Relaxed surfaces of Zr2BeAs (P21/m)

Miller indices refer to the conventional cell with roughly a = 5.3 Å, b = 3.6 Å, c = 7.5 Å, beta = 110.1°. A slab's termination, or an adsorbate's site, needn't be the most stable one. Unless it was free, the lattice is the bulk crystal's, which may come from another functional.

A (10-1) slab (4 As, 4 Be and 8 Zr atoms), relaxed in RPBE:
16
Lattice="3.6628 0 0 0 7.6365 0 0 0 22.9417" pbc="T T F"
Zr 2.747 2.742 7.718
Zr 2.747 6.845 7.727
As 0.916 4.802 8.082
Be 0.916 0.969 8.379
Be 2.747 4.8 9.687
As 2.747 0.974 9.84
Zr 0.916 2.982 10.333
Zr 0.916 6.617 10.429
Zr 2.747 4.859 12.513
Zr 2.747 0.858 12.609
As 0.916 2.866 13.102
Be 0.916 6.676 13.254
Be 2.747 2.871 14.563
As 2.747 6.674 14.86
Zr 0.916 1.098 15.223
Zr 0.916 4.632 15.215

A (10-1) slab with O added as an adsorbate (8 As, 8 Be, 1 O and 16 Zr atoms), relaxed in RPBE with the first 16 atoms held:
33
Lattice="7.3255 0 0 0 7.6365 0 0 0 22.9417" pbc="T T F"
Zr 2.747 2.742 6.468
Zr 6.41 2.742 6.468
Zr 2.747 6.845 6.477
Zr 6.41 6.845 6.477
As 0.916 4.802 6.832
As 4.578 4.802 6.832
Be 0.916 0.969 7.129
Be 4.578 0.969 7.129
Be 2.747 4.8 8.437
Be 6.41 4.8 8.437
As 2.747 0.974 8.59
As 6.41 0.974 8.59
Zr 0.916 2.982 9.083
Zr 4.578 2.982 9.083
Zr 0.916 6.617 9.179
Zr 4.578 6.617 9.179
Zr 2.747 4.888 11.238
Zr 2.747 0.824 11.333
Zr 6.41 4.893 11.299
Zr 6.41 0.829 11.394
As 0.88 2.865 11.813
As 4.614 2.865 11.813
Be 0.918 6.674 12.069
Be 4.576 6.674 12.069
Be 2.747 2.868 13.066
Be 6.41 2.875 13.362
As 2.747 6.676 13.599
As 6.41 6.673 13.718
Zr 1 1.173 13.991
Zr 4.494 1.173 13.991
Zr 1.012 4.551 13.985
Zr 4.482 4.551 13.985
O 2.747 2.904 14.64

A (10-1) slab with O added as an adsorbate (8 As, 8 Be, 1 O and 16 Zr atoms), relaxed in RPBE with the first 16 atoms held:
33
Lattice="7.3255 0 0 0 7.6365 0 0 0 22.9417" pbc="T T F"
Zr 2.747 2.742 6.468
Zr 6.41 2.742 6.468
Zr 2.747 6.845 6.477
Zr 6.41 6.845 6.477
As 0.916 4.802 6.832
As 4.578 4.802 6.832
Be 0.916 0.969 7.129
Be 4.578 0.969 7.129
Be 2.747 4.8 8.437
Be 6.41 4.8 8.437
As 2.747 0.974 8.59
As 6.41 0.974 8.59
Zr 0.916 2.982 9.083
Zr 4.578 2.982 9.083
Zr 0.916 6.617 9.179
Zr 4.578 6.617 9.179
Zr 2.755 4.86 11.253
Zr 6.402 4.86 11.253
Zr 2.756 0.854 11.352
Zr 6.4 0.854 11.352
As 0.916 2.863 11.802
As 4.578 2.868 11.906
Be 0.916 6.675 11.993
Be 4.578 6.676 12.069
Be 2.673 2.871 13.223
Be 6.484 2.871 13.223
As 2.804 6.672 13.635
As 6.352 6.672 13.635
Zr 0.916 1.071 13.923
Zr 0.916 4.657 13.911
Zr 4.578 4.389 14.249
Zr 4.578 1.336 14.251
O 4.578 2.871 15.563
